Relaxed structures from a DFT study of atomic H adsorbed on Ir(111) precovered with 1.2 (EtCp) per nm²

They can include metastable forms and reference structures, such as a clean host or a free molecule. Learned potentials proposed many of the starting structures, and made any amorphous part.

A slab (C14H19Ir150), relaxed in rev-vdW-DF2 with the first 100 atoms held:
183
Lattice="13.643 0 0 -6.8215 11.8152 0 0 0 30" pbc="T T F"
Ir 1.364 0.788 6
Ir 4.093 0.788 6
Ir 6.821 0.788 6
Ir 9.55 0.788 6
Ir 12.279 0.788 6
Ir 0 3.151 6
Ir 2.729 3.151 6
Ir 5.457 3.151 6
Ir 8.186 3.151 6
Ir 10.914 3.151 6
Ir -1.364 5.514 6
Ir 1.364 5.514 6
Ir 4.093 5.514 6
Ir 6.822 5.514 6
Ir 9.55 5.514 6
Ir -2.729 7.877 6
Ir 0 7.877 6
Ir 2.729 7.877 6
Ir 5.457 7.877 6
Ir 8.186 7.877 6
Ir -4.093 10.24 6
Ir -1.364 10.24 6
Ir 1.364 10.24 6
Ir 4.093 10.24 6
Ir 6.822 10.24 6
Ir 0 0 8.228
Ir 2.729 0 8.228
Ir 5.457 0 8.228
Ir 8.186 0 8.228
Ir 10.914 0 8.228
Ir -1.364 2.363 8.228
Ir 1.364 2.363 8.228
Ir 4.093 2.363 8.228
Ir 6.822 2.363 8.228
Ir 9.55 2.363 8.228
Ir -2.729 4.726 8.228
Ir 0 4.726 8.228
Ir 2.729 4.726 8.228
Ir 5.457 4.726 8.228
Ir 8.186 4.726 8.228
Ir -4.093 7.089 8.228
Ir -1.364 7.089 8.228
Ir 1.364 7.089 8.228
Ir 4.093 7.089 8.228
Ir 6.821 7.089 8.228
Ir -5.457 9.452 8.228
Ir -2.729 9.452 8.228
Ir 0 9.452 8.228
Ir 2.729 9.452 8.228
Ir 5.457 9.452 8.228
Ir 0 1.575 10.456
Ir 2.729 1.575 10.456
Ir 5.457 1.575 10.456
Ir 8.186 1.575 10.456
Ir 10.914 1.575 10.456
Ir -1.364 3.938 10.456
Ir 1.364 3.938 10.456
Ir 4.093 3.938 10.456
Ir 6.822 3.938 10.456
Ir 9.55 3.938 10.456
Ir -2.729 6.301 10.456
Ir 0 6.301 10.456
Ir 2.729 6.301 10.456
Ir 5.457 6.301 10.456
Ir 8.186 6.301 10.456
Ir -4.093 8.665 10.456
Ir -1.364 8.665 10.456
Ir 1.364 8.665 10.456
Ir 4.093 8.665 10.456
Ir 6.821 8.665 10.456
Ir -5.457 11.027 10.456
Ir -2.729 11.027 10.456
Ir 0 11.027 10.456
Ir 2.729 11.027 10.456
Ir 5.457 11.027 10.456
Ir 1.364 0.788 12.684
Ir 4.093 0.788 12.684
Ir 6.821 0.788 12.684
Ir 9.55 0.788 12.684
Ir 12.279 0.788 12.684
Ir 0 3.151 12.684
Ir 2.729 3.151 12.684
Ir 5.457 3.151 12.684
Ir 8.186 3.151 12.684
Ir 10.914 3.151 12.684
Ir -1.364 5.514 12.684
Ir 1.364 5.514 12.684
Ir 4.093 5.514 12.684
Ir 6.822 5.514 12.684
Ir 9.55 5.514 12.684
Ir -2.729 7.877 12.684
Ir 0 7.877 12.684
Ir 2.729 7.877 12.684
Ir 5.457 7.877 12.684
Ir 8.186 7.877 12.684
Ir -4.093 10.24 12.684
Ir -1.364 10.24 12.684
Ir 1.364 10.24 12.684
Ir 4.093 10.24 12.684
Ir 6.822 10.24 12.684
Ir 0.002 0.024 14.922
Ir 2.73 0.006 14.891
Ir 5.458 0.006 14.904
Ir 8.187 0.003 14.894
Ir 10.922 0.012 14.905
Ir -1.359 2.365 14.921
Ir 1.352 2.36 14.91
Ir 4.096 2.373 14.907
Ir 6.828 2.38 14.917
Ir 9.558 2.366 14.904
Ir -2.713 4.72 14.917
Ir -0.008 4.713 14.91
Ir 2.735 4.719 14.908
Ir 5.463 4.726 14.92
Ir 8.174 4.718 14.913
Ir -1.361 7.086 14.889
Ir 1.369 7.084 14.896
Ir 4.116 7.078 14.916
Ir 6.811 7.075 14.902
Ir 9.545 7.084 14.9
Ir -5.457 9.453 14.897
Ir -2.725 9.455 14.895
Ir 0.001 9.454 14.895
Ir 2.733 9.451 14.898
Ir 5.459 9.45 14.893
Ir 2.741 1.557 17.073
Ir 5.455 1.55 17.064
Ir 8.194 1.556 17.073
Ir 9.541 3.948 17.051
Ir 1.385 3.953 17.052
Ir -2.731 6.329 17.073
Ir 0.002 6.333 17.073
Ir 2.698 6.318 17.056
Ir 8.216 6.329 17.053
Ir -1.362 8.631 17.103
Ir -4.102 8.661 17.083
Ir 1.37 8.664 17.078
Ir 4.092 8.683 17.075
Ir 6.826 8.68 17.073
Ir -5.437 11.012 17.075
Ir -2.754 11.038 17.105
Ir 0.037 11.037 17.102
Ir 2.718 11.016 17.082
Ir 5.456 10.993 17.057
Ir 10.899 1.556 17.154
Ir 4.068 3.933 17.159
Ir 0.014 1.543 17.314
Ir 6.842 3.917 17.26
Ir -1.368 3.967 17.259
Ir 5.44 6.333 17.307
H -1.371 10.244 18.124
C 11.404 1.881 19.198
C 4.604 4.222 19.2
C 0.093 2.389 19.337
C 11.585 3.363 19.259
C 5.972 3.624 19.262
C -0.655 3.676 19.305
C 6.953 4.673 19.305
C 4.81 5.709 19.347
C 6.227 5.972 19.331
C 12.788 1.303 19.35
H 4.24 8.538 19.495
H -5.517 11.204 19.522
H 6.141 2.618 19.649
H 2.806 6.439 19.614
H 5.58 11.018 19.589
H 10.808 4.023 19.651
H -0.244 4.59 19.734
H 7.949 4.569 19.738
H 10.622 1.445 19.833
H 1.089 2.326 19.779
H 3.837 3.771 19.845
H 6.684 6.863 19.765
C 12.943 0.014 20.122
C 3.788 6.5 20.13
C 4.123 7.953 20.43
C -6.105 11.384 20.445
H 1.259 0.32 21.039
H 5.061 8.05 21
H 3.315 8.424 21.007
H 7.527 10.441 21.011
H 12.381 0.16 21.067
H 3.651 5.954 21.084

A slab (C14H19Ir150), relaxed in rev-vdW-DF2 with the first 100 atoms held:
183
Lattice="13.643 0 0 -6.8215 11.8152 0 0 0 30" pbc="T T F"
Ir 1.364 0.788 6
Ir 4.093 0.788 6
Ir 6.821 0.788 6
Ir 9.55 0.788 6
Ir 12.279 0.788 6
Ir 0 3.151 6
Ir 2.729 3.151 6
Ir 5.457 3.151 6
Ir 8.186 3.151 6
Ir 10.914 3.151 6
Ir -1.364 5.514 6
Ir 1.364 5.514 6
Ir 4.093 5.514 6
Ir 6.822 5.514 6
Ir 9.55 5.514 6
Ir -2.729 7.877 6
Ir 0 7.877 6
Ir 2.729 7.877 6
Ir 5.457 7.877 6
Ir 8.186 7.877 6
Ir -4.093 10.24 6
Ir -1.364 10.24 6
Ir 1.364 10.24 6
Ir 4.093 10.24 6
Ir 6.822 10.24 6
Ir 0 0 8.228
Ir 2.729 0 8.228
Ir 5.457 0 8.228
Ir 8.186 0 8.228
Ir 10.914 0 8.228
Ir -1.364 2.363 8.228
Ir 1.364 2.363 8.228
Ir 4.093 2.363 8.228
Ir 6.822 2.363 8.228
Ir 9.55 2.363 8.228
Ir -2.729 4.726 8.228
Ir 0 4.726 8.228
Ir 2.729 4.726 8.228
Ir 5.457 4.726 8.228
Ir 8.186 4.726 8.228
Ir -4.093 7.089 8.228
Ir -1.364 7.089 8.228
Ir 1.364 7.089 8.228
Ir 4.093 7.089 8.228
Ir 6.821 7.089 8.228
Ir -5.457 9.452 8.228
Ir -2.729 9.452 8.228
Ir 0 9.452 8.228
Ir 2.729 9.452 8.228
Ir 5.457 9.452 8.228
Ir 0 1.575 10.456
Ir 2.729 1.575 10.456
Ir 5.457 1.575 10.456
Ir 8.186 1.575 10.456
Ir 10.914 1.575 10.456
Ir -1.364 3.938 10.456
Ir 1.364 3.938 10.456
Ir 4.093 3.938 10.456
Ir 6.822 3.938 10.456
Ir 9.55 3.938 10.456
Ir -2.729 6.301 10.456
Ir 0 6.301 10.456
Ir 2.729 6.301 10.456
Ir 5.457 6.301 10.456
Ir 8.186 6.301 10.456
Ir -4.093 8.665 10.456
Ir -1.364 8.665 10.456
Ir 1.364 8.665 10.456
Ir 4.093 8.665 10.456
Ir 6.821 8.665 10.456
Ir -5.457 11.027 10.456
Ir -2.729 11.027 10.456
Ir 0 11.027 10.456
Ir 2.729 11.027 10.456
Ir 5.457 11.027 10.456
Ir 1.364 0.788 12.684
Ir 4.093 0.788 12.684
Ir 6.821 0.788 12.684
Ir 9.55 0.788 12.684
Ir 12.279 0.788 12.684
Ir 0 3.151 12.684
Ir 2.729 3.151 12.684
Ir 5.457 3.151 12.684
Ir 8.186 3.151 12.684
Ir 10.914 3.151 12.684
Ir -1.364 5.514 12.684
Ir 1.364 5.514 12.684
Ir 4.093 5.514 12.684
Ir 6.822 5.514 12.684
Ir 9.55 5.514 12.684
Ir -2.729 7.877 12.684
Ir 0 7.877 12.684
Ir 2.729 7.877 12.684
Ir 5.457 7.877 12.684
Ir 8.186 7.877 12.684
Ir -4.093 10.24 12.684
Ir -1.364 10.24 12.684
Ir 1.364 10.24 12.684
Ir 4.093 10.24 12.684
Ir 6.822 10.24 12.684
Ir 2.728 0.004 14.892
Ir 5.465 0 14.9
Ir 1.367 2.365 14.898
Ir 4.097 2.368 14.894
Ir 6.82 2.378 14.919
Ir 9.546 2.367 14.905
Ir 12.275 2.363 14.894
Ir 0.002 4.727 14.894
Ir 2.731 4.731 14.904
Ir 5.47 4.718 14.916
Ir 8.183 4.728 14.916
Ir 10.901 4.724 14.907
Ir -1.364 7.09 14.898
Ir 1.363 7.105 14.912
Ir 4.093 7.097 14.91
Ir 6.833 7.078 14.913
Ir 9.535 7.081 14.917
Ir -2.725 9.449 14.897
Ir 0.018 9.445 14.907
Ir 5.446 9.445 14.908
Ir 8.183 9.445 14.892
Ir 2.726 9.455 14.915
Ir 1.377 11.809 14.915
Ir 4.075 11.808 14.917
Ir 6.816 11.812 14.899
Ir 2.727 1.534 17.103
Ir -0.01 1.572 17.077
Ir 5.442 1.555 17.079
Ir 8.185 1.56 17.056
Ir 10.93 1.591 17.075
Ir -1.352 3.931 17.077
Ir 4.097 3.942 17.092
Ir 9.578 3.924 17.148
Ir 1.329 3.95 17.111
Ir -2.697 6.324 17.06
Ir -0.018 6.287 17.079
Ir 2.723 6.279 17.06
Ir 5.432 6.312 17.052
Ir -4.088 8.691 17.083
Ir -1.385 8.661 17.072
Ir 6.833 8.687 17.07
Ir -5.458 11.03 17.079
Ir -2.735 11.03 17.081
Ir -0.04 11.04 17.051
Ir 5.495 11.044 17.065
Ir 4.119 8.651 17.157
Ir 6.804 3.918 17.271
Ir 8.202 6.331 17.267
Ir 1.341 8.645 17.262
Ir 2.736 11.055 17.266
H 2.685 3.139 18.134
C 9.103 4.19 19.211
C 3.62 8.937 19.214
C 7.704 3.641 19.259
C 6.747 4.713 19.313
C 8.905 5.679 19.257
C 7.504 5.997 19.313
C 2.225 8.375 19.258
C 1.26 9.439 19.306
C 3.41 10.426 19.259
C 2.005 10.729 19.308
H 7.509 2.645 19.666
H 9.685 6.332 19.654
H 2.04 7.377 19.662
H 0.265 9.349 19.745
H 4.183 11.084 19.663
H 5.755 4.629 19.76
H 7.101 6.903 19.764
H 1.583 11.631 19.753
H 10.212 2.516 19.974
H 11.104 4.035 19.983
H 4.711 7.271 20.002
H 5.614 8.794 19.995
C 10.112 3.596 20.184
C 4.622 8.354 20.199
C 9.717 3.819 21.65
C 4.226 8.595 21.662
H 8.743 3.359 21.879
H 9.643 4.891 21.886
H 3.25 8.141 21.892
H 4.158 9.67 21.886
H 10.465 3.378 22.325
H 4.969 8.156 22.344

A slab (C14H19Ir150), relaxed in rev-vdW-DF2 with the first 100 atoms held:
183
Lattice="13.643 0 0 -6.8215 11.8152 0 0 0 30" pbc="T T F"
Ir 1.364 0.788 6
Ir 4.093 0.788 6
Ir 6.821 0.788 6
Ir 9.55 0.788 6
Ir 12.279 0.788 6
Ir 0 3.151 6
Ir 2.729 3.151 6
Ir 5.457 3.151 6
Ir 8.186 3.151 6
Ir 10.914 3.151 6
Ir -1.364 5.514 6
Ir 1.364 5.514 6
Ir 4.093 5.514 6
Ir 6.822 5.514 6
Ir 9.55 5.514 6
Ir -2.729 7.877 6
Ir 0 7.877 6
Ir 2.729 7.877 6
Ir 5.457 7.877 6
Ir 8.186 7.877 6
Ir -4.093 10.24 6
Ir -1.364 10.24 6
Ir 1.364 10.24 6
Ir 4.093 10.24 6
Ir 6.822 10.24 6
Ir 0 0 8.228
Ir 2.729 0 8.228
Ir 5.457 0 8.228
Ir 8.186 0 8.228
Ir 10.914 0 8.228
Ir -1.364 2.363 8.228
Ir 1.364 2.363 8.228
Ir 4.093 2.363 8.228
Ir 6.822 2.363 8.228
Ir 9.55 2.363 8.228
Ir -2.729 4.726 8.228
Ir 0 4.726 8.228
Ir 2.729 4.726 8.228
Ir 5.457 4.726 8.228
Ir 8.186 4.726 8.228
Ir -4.093 7.089 8.228
Ir -1.364 7.089 8.228
Ir 1.364 7.089 8.228
Ir 4.093 7.089 8.228
Ir 6.821 7.089 8.228
Ir -5.457 9.452 8.228
Ir -2.729 9.452 8.228
Ir 0 9.452 8.228
Ir 2.729 9.452 8.228
Ir 5.457 9.452 8.228
Ir 0 1.575 10.456
Ir 2.729 1.575 10.456
Ir 5.457 1.575 10.456
Ir 8.186 1.575 10.456
Ir 10.914 1.575 10.456
Ir -1.364 3.938 10.456
Ir 1.364 3.938 10.456
Ir 4.093 3.938 10.456
Ir 6.822 3.938 10.456
Ir 9.55 3.938 10.456
Ir -2.729 6.301 10.456
Ir 0 6.301 10.456
Ir 2.729 6.301 10.456
Ir 5.457 6.301 10.456
Ir 8.186 6.301 10.456
Ir -4.093 8.665 10.456
Ir -1.364 8.665 10.456
Ir 1.364 8.665 10.456
Ir 4.093 8.665 10.456
Ir 6.821 8.665 10.456
Ir -5.457 11.027 10.456
Ir -2.729 11.027 10.456
Ir 0 11.027 10.456
Ir 2.729 11.027 10.456
Ir 5.457 11.027 10.456
Ir 1.364 0.788 12.684
Ir 4.093 0.788 12.684
Ir 6.821 0.788 12.684
Ir 9.55 0.788 12.684
Ir 12.279 0.788 12.684
Ir 0 3.151 12.684
Ir 2.729 3.151 12.684
Ir 5.457 3.151 12.684
Ir 8.186 3.151 12.684
Ir 10.914 3.151 12.684
Ir -1.364 5.514 12.684
Ir 1.364 5.514 12.684
Ir 4.093 5.514 12.684
Ir 6.822 5.514 12.684
Ir 9.55 5.514 12.684
Ir -2.729 7.877 12.684
Ir 0 7.877 12.684
Ir 2.729 7.877 12.684
Ir 5.457 7.877 12.684
Ir 8.186 7.877 12.684
Ir -4.093 10.24 12.684
Ir -1.364 10.24 12.684
Ir 1.364 10.24 12.684
Ir 4.093 10.24 12.684
Ir 6.822 10.24 12.684
Ir 10.921 0.002 14.921
Ir 1.357 2.357 14.9
Ir 4.097 2.355 14.886
Ir 6.829 2.357 14.898
Ir 9.565 2.366 14.921
Ir 12.268 2.35 14.903
Ir -0.002 4.727 14.897
Ir 2.729 4.727 14.887
Ir 5.463 4.726 14.889
Ir 8.192 4.729 14.903
Ir 10.912 4.724 14.895
Ir -4.089 7.098 14.91
Ir -1.364 7.115 14.925
Ir 1.364 7.097 14.89
Ir 4.094 7.097 14.896
Ir 6.829 7.09 14.897
Ir -0.013 9.45 14.91
Ir -5.449 9.454 14.903
Ir -2.724 9.455 14.92
Ir 2.732 9.465 14.906
Ir 5.463 9.477 14.925
Ir -4.079 11.809 14.917
Ir -1.373 11.801 14.91
Ir 1.371 11.811 14.912
Ir 6.81 11.805 14.913
Ir 0.037 1.599 17.055
Ir 2.731 1.606 17.072
Ir 5.454 1.604 17.074
Ir 8.148 1.592 17.058
Ir 1.37 3.941 17.082
Ir 4.089 3.943 17.077
Ir 6.783 3.928 17.076
Ir 9.553 3.945 17.119
Ir -1.352 3.955 17.071
Ir -2.693 6.281 17.05
Ir 0.027 6.29 17.076
Ir 2.735 6.292 17.077
Ir 5.45 6.29 17.072
Ir 8.158 6.306 17.13
Ir 1.379 8.643 17.073
Ir 4.088 8.622 17.063
Ir 6.834 8.643 17.072
Ir -5.47 11.037 17.053
Ir 0.023 11.044 17.054
Ir 10.907 1.602 17.243
Ir -4.103 8.65 17.153
Ir 2.714 11.003 17.156
Ir -1.34 8.637 17.321
Ir 5.475 10.996 17.317
Ir -2.736 11.06 17.26
H 8.837 5.115 18.297
C -3.597 8.965 19.198
C 3.229 11.327 19.197
C 12.375 0.054 19.335
C 10.212 0.997 19.253
C 11.608 1.329 19.3
C -1.27 9.498 19.337
C -3.431 10.449 19.261
C -2.032 10.777 19.307
C -2.206 8.402 19.352
C 4.622 10.768 19.351
H -0.034 6.499 19.527
H 6.777 8.852 19.484
H 9.421 1.647 19.63
H -2.574 6.301 19.616
H 4.248 8.67 19.626
H -4.216 11.101 19.648
H 12.009 2.251 19.722
H -1.629 11.695 19.737
H 13.371 0.012 19.777
H -4.373 8.521 19.835
H -0.274 9.446 19.78
H 2.456 10.887 19.842
C -2.037 7.121 20.136
C 4.798 9.489 20.135
C 6.224 9.051 20.426
C -0.613 6.691 20.452
H -0.612 5.759 21.035
H -0.07 7.456 21.027
H 6.231 8.12 21.009
H 6.784 9.817 20.987
H -2.592 7.273 21.083
H 4.262 9.646 21.093

A slab (C14H19Ir150), relaxed in rev-vdW-DF2 with the first 100 atoms held:
183
Lattice="13.643 0 0 -6.8215 11.8152 0 0 0 30" pbc="T T F"
Ir 1.364 0.788 6
Ir 4.093 0.788 6
Ir 6.821 0.788 6
Ir 9.55 0.788 6
Ir 12.279 0.788 6
Ir 0 3.151 6
Ir 2.729 3.151 6
Ir 5.457 3.151 6
Ir 8.186 3.151 6
Ir 10.914 3.151 6
Ir -1.364 5.514 6
Ir 1.364 5.514 6
Ir 4.093 5.514 6
Ir 6.822 5.514 6
Ir 9.55 5.514 6
Ir -2.729 7.877 6
Ir 0 7.877 6
Ir 2.729 7.877 6
Ir 5.457 7.877 6
Ir 8.186 7.877 6
Ir -4.093 10.24 6
Ir -1.364 10.24 6
Ir 1.364 10.24 6
Ir 4.093 10.24 6
Ir 6.822 10.24 6
Ir 0 0 8.228
Ir 2.729 0 8.228
Ir 5.457 0 8.228
Ir 8.186 0 8.228
Ir 10.914 0 8.228
Ir -1.364 2.363 8.228
Ir 1.364 2.363 8.228
Ir 4.093 2.363 8.228
Ir 6.822 2.363 8.228
Ir 9.55 2.363 8.228
Ir -2.729 4.726 8.228
Ir 0 4.726 8.228
Ir 2.729 4.726 8.228
Ir 5.457 4.726 8.228
Ir 8.186 4.726 8.228
Ir -4.093 7.089 8.228
Ir -1.364 7.089 8.228
Ir 1.364 7.089 8.228
Ir 4.093 7.089 8.228
Ir 6.821 7.089 8.228
Ir -5.457 9.452 8.228
Ir -2.729 9.452 8.228
Ir 0 9.452 8.228
Ir 2.729 9.452 8.228
Ir 5.457 9.452 8.228
Ir 0 1.575 10.456
Ir 2.729 1.575 10.456
Ir 5.457 1.575 10.456
Ir 8.186 1.575 10.456
Ir 10.914 1.575 10.456
Ir -1.364 3.938 10.456
Ir 1.364 3.938 10.456
Ir 4.093 3.938 10.456
Ir 6.822 3.938 10.456
Ir 9.55 3.938 10.456
Ir -2.729 6.301 10.456
Ir 0 6.301 10.456
Ir 2.729 6.301 10.456
Ir 5.457 6.301 10.456
Ir 8.186 6.301 10.456
Ir -4.093 8.665 10.456
Ir -1.364 8.665 10.456
Ir 1.364 8.665 10.456
Ir 4.093 8.665 10.456
Ir 6.821 8.665 10.456
Ir -5.457 11.027 10.456
Ir -2.729 11.027 10.456
Ir 0 11.027 10.456
Ir 2.729 11.027 10.456
Ir 5.457 11.027 10.456
Ir 1.364 0.788 12.684
Ir 4.093 0.788 12.684
Ir 6.821 0.788 12.684
Ir 9.55 0.788 12.684
Ir 12.279 0.788 12.684
Ir 0 3.151 12.684
Ir 2.729 3.151 12.684
Ir 5.457 3.151 12.684
Ir 8.186 3.151 12.684
Ir 10.914 3.151 12.684
Ir -1.364 5.514 12.684
Ir 1.364 5.514 12.684
Ir 4.093 5.514 12.684
Ir 6.822 5.514 12.684
Ir 9.55 5.514 12.684
Ir -2.729 7.877 12.684
Ir 0 7.877 12.684
Ir 2.729 7.877 12.684
Ir 5.457 7.877 12.684
Ir 8.186 7.877 12.684
Ir -4.093 10.24 12.684
Ir -1.364 10.24 12.684
Ir 1.364 10.24 12.684
Ir 4.093 10.24 12.684
Ir 6.822 10.24 12.684
Ir -0.004 0.019 14.912
Ir 2.727 -0.001 14.888
Ir 10.921 0.012 14.91
Ir 9.567 2.349 14.92
Ir -1.363 2.359 14.916
Ir 1.35 2.353 14.921
Ir 4.091 2.368 14.9
Ir 6.822 2.365 14.896
Ir -2.719 4.715 14.905
Ir 0.004 4.717 14.905
Ir 2.727 4.742 14.915
Ir 5.454 4.746 14.909
Ir 8.187 4.725 14.894
Ir -4.092 7.086 14.896
Ir -1.36 7.086 14.896
Ir 1.379 7.074 14.921
Ir 4.091 7.085 14.915
Ir 6.806 7.076 14.912
Ir -2.725 9.45 14.899
Ir 0.005 9.448 14.903
Ir 2.737 9.445 14.907
Ir 5.452 9.448 14.907
Ir 8.181 9.451 14.898
Ir -1.362 11.81 14.893
Ir 1.37 11.812 14.895
Ir 2.751 1.56 17.076
Ir 5.456 1.587 17.081
Ir 8.16 1.569 17.079
Ir 1.377 3.94 17.063
Ir 4.096 3.898 17.053
Ir 6.837 3.927 17.066
Ir -1.365 3.965 17.14
Ir 9.517 3.957 17.057
Ir -2.736 6.313 17.08
Ir -0.018 6.308 17.077
Ir 8.203 6.293 17.077
Ir -1.372 8.628 17.102
Ir -4.102 8.657 17.082
Ir 1.34 8.678 17.061
Ir 4.093 8.692 17.14
Ir 6.857 8.682 17.059
Ir -5.432 11.012 17.066
Ir -2.755 11.043 17.104
Ir 0.027 11.046 17.104
Ir 2.705 11.024 17.072
Ir 5.46 11.004 17.053
Ir 0.025 1.564 17.299
Ir 10.889 1.568 17.267
Ir 2.709 6.294 17.273
Ir 5.486 6.292 17.291
H -1.38 10.246 18.124
C -1.379 3.404 19.19
C 4.081 8.135 19.189
C 11.524 1.131 19.318
C -0.197 2.495 19.285
C 11.079 2.495 19.266
C 3.363 5.856 19.322
C 2.904 7.216 19.271
C 5.272 7.237 19.279
C -0.621 1.119 19.365
C 4.861 5.857 19.363
H 0.756 2.841 19.694
H 10.118 2.837 19.655
H 1.942 7.549 19.665
H 6.224 7.593 19.678
H 10.942 0.319 19.759
H 5.293 3.807 19.846
H -1.386 4.305 19.816
H 2.794 5.036 19.766
H 4.07 9.03 19.823
H 6.612 10.877 19.83
H 1.187 0.133 19.966
H 6.68 4.895 19.96
C 0.105 0.065 20.166
C 5.601 4.816 20.169
C 13.475 0.228 21.669
C 5.336 4.993 21.671
H 12.402 0.137 21.895
H 4.265 4.896 21.904
H 0.169 1.212 22.027
H 5.669 5.983 22.018
H 5.876 4.229 22.248
H -6.457 11.271 22.242

A slab (C14H18Ir150), relaxed in rev-vdW-DF2 with the first 100 atoms held:
182
Lattice="13.643 0 0 -6.8215 11.8152 0 0 0 30" pbc="T T F"
Ir 1.364 0.788 6
Ir 4.093 0.788 6
Ir 6.821 0.788 6
Ir 9.55 0.788 6
Ir 12.279 0.788 6
Ir 0 3.151 6
Ir 2.729 3.151 6
Ir 5.457 3.151 6
Ir 8.186 3.151 6
Ir 10.914 3.151 6
Ir -1.364 5.514 6
Ir 1.364 5.514 6
Ir 4.093 5.514 6
Ir 6.822 5.514 6
Ir 9.55 5.514 6
Ir -2.729 7.877 6
Ir 0 7.877 6
Ir 2.729 7.877 6
Ir 5.457 7.877 6
Ir 8.186 7.877 6
Ir -4.093 10.24 6
Ir -1.364 10.24 6
Ir 1.364 10.24 6
Ir 4.093 10.24 6
Ir 6.822 10.24 6
Ir 0 0 8.228
Ir 2.729 0 8.228
Ir 5.457 0 8.228
Ir 8.186 0 8.228
Ir 10.914 0 8.228
Ir -1.364 2.363 8.228
Ir 1.364 2.363 8.228
Ir 4.093 2.363 8.228
Ir 6.822 2.363 8.228
Ir 9.55 2.363 8.228
Ir -2.729 4.726 8.228
Ir 0 4.726 8.228
Ir 2.729 4.726 8.228
Ir 5.457 4.726 8.228
Ir 8.186 4.726 8.228
Ir -4.093 7.089 8.228
Ir -1.364 7.089 8.228
Ir 1.364 7.089 8.228
Ir 4.093 7.089 8.228
Ir 6.821 7.089 8.228
Ir -5.457 9.452 8.228
Ir -2.729 9.452 8.228
Ir 0 9.452 8.228
Ir 2.729 9.452 8.228
Ir 5.457 9.452 8.228
Ir 0 1.575 10.456
Ir 2.729 1.575 10.456
Ir 5.457 1.575 10.456
Ir 8.186 1.575 10.456
Ir 10.914 1.575 10.456
Ir -1.364 3.938 10.456
Ir 1.364 3.938 10.456
Ir 4.093 3.938 10.456
Ir 6.822 3.938 10.456
Ir 9.55 3.938 10.456
Ir -2.729 6.301 10.456
Ir 0 6.301 10.456
Ir 2.729 6.301 10.456
Ir 5.457 6.301 10.456
Ir 8.186 6.301 10.456
Ir -4.093 8.665 10.456
Ir -1.364 8.665 10.456
Ir 1.364 8.665 10.456
Ir 4.093 8.665 10.456
Ir 6.821 8.665 10.456
Ir -5.457 11.027 10.456
Ir -2.729 11.027 10.456
Ir 0 11.027 10.456
Ir 2.729 11.027 10.456
Ir 5.457 11.027 10.456
Ir 1.364 0.788 12.684
Ir 4.093 0.788 12.684
Ir 6.821 0.788 12.684
Ir 9.55 0.788 12.684
Ir 12.279 0.788 12.684
Ir 0 3.151 12.684
Ir 2.729 3.151 12.684
Ir 5.457 3.151 12.684
Ir 8.186 3.151 12.684
Ir 10.914 3.151 12.684
Ir -1.364 5.514 12.684
Ir 1.364 5.514 12.684
Ir 4.093 5.514 12.684
Ir 6.822 5.514 12.684
Ir 9.55 5.514 12.684
Ir -2.729 7.877 12.684
Ir 0 7.877 12.684
Ir 2.729 7.877 12.684
Ir 5.457 7.877 12.684
Ir 8.186 7.877 12.684
Ir -4.093 10.24 12.684
Ir -1.364 10.24 12.684
Ir 1.364 10.24 12.684
Ir 4.093 10.24 12.684
Ir 6.822 10.24 12.684
Ir 0.002 0.025 14.923
Ir 2.727 0.007 14.892
Ir 5.458 0.008 14.899
Ir 8.191 0.004 14.892
Ir 10.921 0.011 14.905
Ir -1.36 2.365 14.921
Ir 1.352 2.359 14.911
Ir 4.096 2.374 14.909
Ir 6.828 2.38 14.918
Ir 9.557 2.366 14.905
Ir -2.714 4.72 14.918
Ir -0.008 4.713 14.911
Ir 2.735 4.72 14.91
Ir 5.464 4.727 14.921
Ir 8.174 4.718 14.914
Ir -1.36 7.082 14.887
Ir 1.369 7.083 14.897
Ir 4.116 7.078 14.917
Ir 6.811 7.075 14.903
Ir 9.544 7.083 14.901
Ir 5.46 9.45 14.895
Ir -2.728 9.454 14.89
Ir 0.003 9.452 14.89
Ir 2.735 9.451 14.898
Ir 8.184 9.453 14.898
Ir 5.455 1.529 17.066
Ir 2.74 1.554 17.075
Ir 8.192 1.552 17.073
Ir 9.541 3.947 17.052
Ir 1.386 3.952 17.053
Ir -2.727 6.333 17.073
Ir -0.002 6.336 17.074
Ir 2.696 6.321 17.058
Ir 8.217 6.332 17.055
Ir -4.086 8.67 17.084
Ir -1.363 8.668 17.078
Ir 1.355 8.671 17.08
Ir 4.089 8.683 17.076
Ir 6.828 8.68 17.074
Ir -5.435 11.015 17.077
Ir -2.722 11.02 17.079
Ir 0.002 11.018 17.077
Ir 2.715 11.017 17.084
Ir 5.456 10.992 17.058
Ir 10.896 1.554 17.155
Ir 4.068 3.933 17.158
Ir 0.016 1.542 17.317
Ir 6.84 3.915 17.258
Ir -1.369 3.97 17.26
Ir 5.441 6.332 17.308
C 11.404 1.88 19.198
C 4.603 4.22 19.199
C 0.092 2.391 19.338
C 11.583 3.363 19.259
C 5.971 3.62 19.26
C -0.657 3.676 19.306
C 6.954 4.668 19.305
C 4.812 5.708 19.347
C 6.23 5.968 19.332
C 12.788 1.303 19.351
H 4.232 8.539 19.493
H -5.526 11.187 19.516
H 6.138 2.613 19.646
H 2.808 6.436 19.619
H 5.572 11.022 19.599
H 10.806 4.021 19.652
H -0.247 4.591 19.736
H 7.949 4.563 19.737
H 10.622 1.444 19.834
H 1.088 2.329 19.781
H 3.837 3.77 19.844
H 6.687 6.858 19.766
C 12.942 0.016 20.126
C 3.791 6.499 20.131
C 4.125 7.952 20.429
C -6.106 11.38 20.441
H 1.268 0.317 21.024
H 5.068 8.053 20.99
H 3.321 8.421 21.014
H 7.525 10.442 21.016
H 12.388 0.168 21.074
H 3.658 5.954 21.087
